Relaxed structures from a DFT study of BCl3 adsorbed on α-quartz SiO2(0001) with 9.7 geminal silanols per nm²

They can include metastable forms and reference structures, such as a clean host or a free molecule. Learned potentials proposed many of the starting structures, and made any amorphous part.

A slab (BCl3H28O84Si35), relaxed in r2SCAN+rVV10 with the first 56 atoms held:
151
Lattice="12.8783 0 0 -6.4392 11.153 0 0 0 30" pbc="T T F"
O 4.898 0.035 5
H 0.004 0.703 5.009
O 0.299 1.628 5
H 8.283 2.296 5.009
O 8.578 3.221 5
H 3.683 3.89 5.009
O 3.978 4.815 5
H -0.916 5.483 5.009
O -0.621 6.408 5
H 7.363 7.076 5.009
O 7.658 8.001 5
H 2.764 8.669 5.009
O 3.058 9.595 5
H -1.836 10.263 5.009
H 6.634 0.006 5.192
H 2.035 1.599 5.192
H 10.314 3.192 5.192
H 5.714 4.786 5.192
H 1.115 6.379 5.192
H -3.485 7.972 5.192
H 4.794 9.565 5.192
O 7.541 0.274 5.441
O 2.942 1.867 5.441
O -1.658 3.46 5.441
O 6.621 5.053 5.441
O 2.022 6.647 5.441
O -2.578 8.24 5.441
O 5.701 9.833 5.441
Si 4.106 0.968 6.098
Si -0.493 2.562 6.098
Si 7.786 4.155 6.098
Si 3.187 5.748 6.098
Si -1.413 7.341 6.098
Si 6.866 8.935 6.098
Si 2.267 10.528 6.098
O 9.677 0.513 6.697
O 5.077 2.107 6.697
O 0.478 3.7 6.697
O 8.757 5.293 6.697
O 4.157 6.887 6.697
O -0.442 8.48 6.697
O -5.042 10.073 6.697
O -0.869 1.538 7.291
O 7.41 3.131 7.291
O 2.81 4.724 7.291
O -1.789 6.317 7.291
O 6.49 7.911 7.291
O 1.891 9.504 7.291
O -2.709 11.097 7.291
Si 10.744 0.739 7.89
Si 6.144 2.333 7.89
Si 1.545 3.926 7.89
Si -3.054 5.519 7.89
Si 5.224 7.113 7.89
Si 0.625 8.706 7.89
Si -3.974 10.299 7.89
O 6.608 0.913 8.492
O 2.027 2.508 8.48
O 10.293 4.097 8.483
O 5.704 5.696 8.487
O 1.097 7.284 8.479
O -3.494 8.881 8.486
O 4.773 10.468 8.479
O 10.069 1.572 9.098
O 5.463 3.168 9.094
O 0.866 4.762 9.096
O 9.148 6.352 9.096
O 4.531 7.942 9.09
O -0.046 9.543 9.101
O -4.652 11.137 9.095
Si 1.754 1.48 9.696
Si 10.024 3.067 9.7
Si 5.425 4.663 9.697
Si 0.826 6.259 9.698
Si -3.77 7.846 9.695
Si 4.484 9.436 9.688
Si -0.09 11.036 9.71
O 7.644 8.052 10.345
O 4.9 0.08 10.4
O 0.304 1.706 10.368
O 8.569 3.267 10.372
O 3.97 4.878 10.365
O -0.624 6.478 10.374
O 3.034 9.649 10.362
O 7.497 0.134 10.824
O 2.898 1.713 10.816
O -1.713 3.31 10.818
O 6.561 4.887 10.824
O 1.971 6.503 10.814
O -2.642 8.078 10.83
O 5.623 9.663 10.812
Si 4.173 1.014 11.503
Si -0.403 2.646 11.479
Si 7.856 4.198 11.488
Si 3.267 5.816 11.479
Si -1.341 7.396 11.499
Si 6.923 8.975 11.454
Si 2.349 10.589 11.487
O 9.886 0.503 11.997
O 0.65 3.754 11.986
O 8.923 5.293 11.995
O 4.339 6.904 11.994
O -0.287 8.496 12.024
O -4.901 10.099 11.95
O 5.232 2.091 12.054
O 3.675 0.164 12.792
O -0.837 1.797 12.783
O 7.41 3.361 12.796
O 2.816 4.977 12.783
O -1.785 6.532 12.789
O 6.515 8.145 12.777
O 1.893 9.759 12.793
Si -3.927 10.304 13.218
Si 10.824 0.859 13.272
Si 6.173 2.462 13.324
Si 1.545 4.12 13.292
Si -3.028 5.624 13.284
Si 5.262 7.251 13.284
Si 0.649 8.857 13.301
O -3.177 9.039 13.844
O 5.207 10.746 13.896
O 6.929 1.22 14.029
O 2.234 2.86 14.041
O -2.271 4.367 13.965
O 5.993 5.999 13.994
O 1.399 7.608 14
H -6.024 10.883 14.11
H 6.518 0.359 14.245
H 10.202 3.516 14.216
H 5.582 5.135 14.201
H 0.98 6.748 14.208
H -3.605 8.209 14.152
H 4.797 9.895 14.166
H 8.948 1.491 14.331
O 9.904 1.68 14.338
O 5.273 3.383 14.332
H -0.337 4.815 14.285
O 0.615 5.022 14.288
H 7.987 6.32 14.339
O 8.943 6.503 14.322
H 3.408 7.998 14.306
O 4.363 8.183 14.284
O -0.241 9.769 14.324
O -5.037 10.965 14.327
H 4.33 3.157 14.399
H -1.186 9.561 14.398
H 1.751 2.453 14.785
B -4.822 11.125 15.856
Cl 3.408 0.308 16.081
Cl 0.584 1.439 16.322
Cl -5.391 9.593 16.648

A slab (BCl3H28O84Si35), relaxed in r2SCAN+rVV10 with the first 56 atoms held:
151
Lattice="12.8783 0 0 -6.4392 11.153 0 0 0 30" pbc="T T F"
O 4.898 0.035 5
H 0.004 0.703 5.009
O 0.299 1.628 5
H 8.283 2.296 5.009
O 8.578 3.221 5
H 3.683 3.89 5.009
O 3.978 4.815 5
H -0.916 5.483 5.009
O -0.621 6.408 5
H 7.363 7.076 5.009
O 7.658 8.001 5
H 2.764 8.669 5.009
O 3.058 9.595 5
H -1.836 10.263 5.009
H 6.634 0.006 5.192
H 2.035 1.599 5.192
H 10.314 3.192 5.192
H 5.714 4.786 5.192
H 1.115 6.379 5.192
H -3.485 7.972 5.192
H 4.794 9.565 5.192
O 7.541 0.274 5.441
O 2.942 1.867 5.441
O -1.658 3.46 5.441
O 6.621 5.053 5.441
O 2.022 6.647 5.441
O -2.578 8.24 5.441
O 5.701 9.833 5.441
Si 4.106 0.968 6.098
Si -0.493 2.562 6.098
Si 7.786 4.155 6.098
Si 3.187 5.748 6.098
Si -1.413 7.341 6.098
Si 6.866 8.935 6.098
Si 2.267 10.528 6.098
O 9.677 0.513 6.697
O 5.077 2.107 6.697
O 0.478 3.7 6.697
O 8.757 5.293 6.697
O 4.157 6.887 6.697
O -0.442 8.48 6.697
O -5.042 10.073 6.697
O -0.869 1.538 7.291
O 7.41 3.131 7.291
O 2.81 4.724 7.291
O -1.789 6.317 7.291
O 6.49 7.911 7.291
O 1.891 9.504 7.291
O -2.709 11.097 7.291
Si 10.744 0.739 7.89
Si 6.144 2.333 7.89
Si 1.545 3.926 7.89
Si -3.054 5.519 7.89
Si 5.224 7.113 7.89
Si 0.625 8.706 7.89
Si -3.974 10.299 7.89
O 6.618 0.913 8.483
O 2.017 2.505 8.483
O 10.298 4.1 8.487
O 5.696 5.693 8.484
O 1.098 7.286 8.485
O -3.502 8.878 8.483
O 4.781 10.473 8.485
O 10.066 1.574 9.096
O 5.466 3.169 9.096
O 0.868 4.759 9.096
O 9.143 6.353 9.094
O 4.548 7.949 9.097
O -0.053 9.542 9.095
O -4.652 11.133 9.096
Si 1.746 1.475 9.697
Si 10.027 3.068 9.7
Si 5.428 4.663 9.7
Si 0.827 6.253 9.698
Si -3.775 7.847 9.696
Si 4.51 9.443 9.7
Si -0.091 11.036 9.698
O 4.896 0.094 10.374
O 0.294 1.683 10.373
O 8.575 3.278 10.376
O 3.976 4.875 10.377
O -0.63 6.458 10.366
O 7.652 8.058 10.373
O 3.058 9.655 10.373
O 7.491 0.122 10.816
O 2.887 1.713 10.817
O -1.71 3.303 10.822
O 6.572 4.903 10.816
O 1.966 6.49 10.821
O -2.633 8.084 10.816
O 5.652 9.681 10.821
Si 4.189 1.038 11.481
Si -0.411 2.622 11.486
Si 7.869 4.221 11.485
Si 3.266 5.812 11.488
Si -1.333 7.402 11.475
Si 6.949 8.997 11.486
Si 2.349 10.593 11.484
O 9.856 0.531 11.998
O 5.253 2.139 11.982
O 0.659 3.716 11.991
O 8.94 5.315 11.99
O 4.331 6.91 11.995
O -0.26 8.498 11.968
O -4.855 10.087 11.993
O 3.743 0.209 12.796
O -0.858 1.79 12.798
O 7.416 3.396 12.798
O 2.818 4.979 12.798
O -1.776 6.579 12.794
O 6.498 8.167 12.797
O 1.895 9.756 12.79
Si 10.769 0.89 13.29
Si 6.168 2.486 13.277
Si 1.57 4.072 13.285
Si -3.025 5.673 13.282
Si 5.248 7.264 13.286
Si 0.654 8.837 13.264
Si -3.941 10.449 13.283
O 6.912 1.224 13.965
O 2.314 2.822 13.994
O -2.285 4.425 13.995
O 5.987 6.011 13.994
O 1.397 7.585 13.964
O -3.188 9.202 13.988
O 5.063 10.794 14.009
H 6.484 0.376 14.18
H 1.904 1.956 14.189
H 10.185 3.555 14.183
H 5.577 5.146 14.188
H 0.981 6.727 14.181
H -3.596 8.335 14.185
H 4.659 9.92 14.186
O 1.573 0.186 14.297
H 8.907 1.586 14.324
O 9.855 1.802 14.294
H 4.292 3.175 14.29
O 5.246 3.37 14.298
H -0.309 4.771 14.287
O 0.645 4.965 14.297
H 7.979 6.38 14.288
O 8.933 6.576 14.289
H 3.382 7.975 14.314
O 4.336 8.168 14.299
H -1.247 9.522 14.251
O -0.29 9.711 14.283
H -5.819 11.142 14.293
Cl 2.218 10.237 16.339
B 0.596 9.877 16.892
Cl 5.921 0.027 17.2
Cl 0.151 8.236 17.26
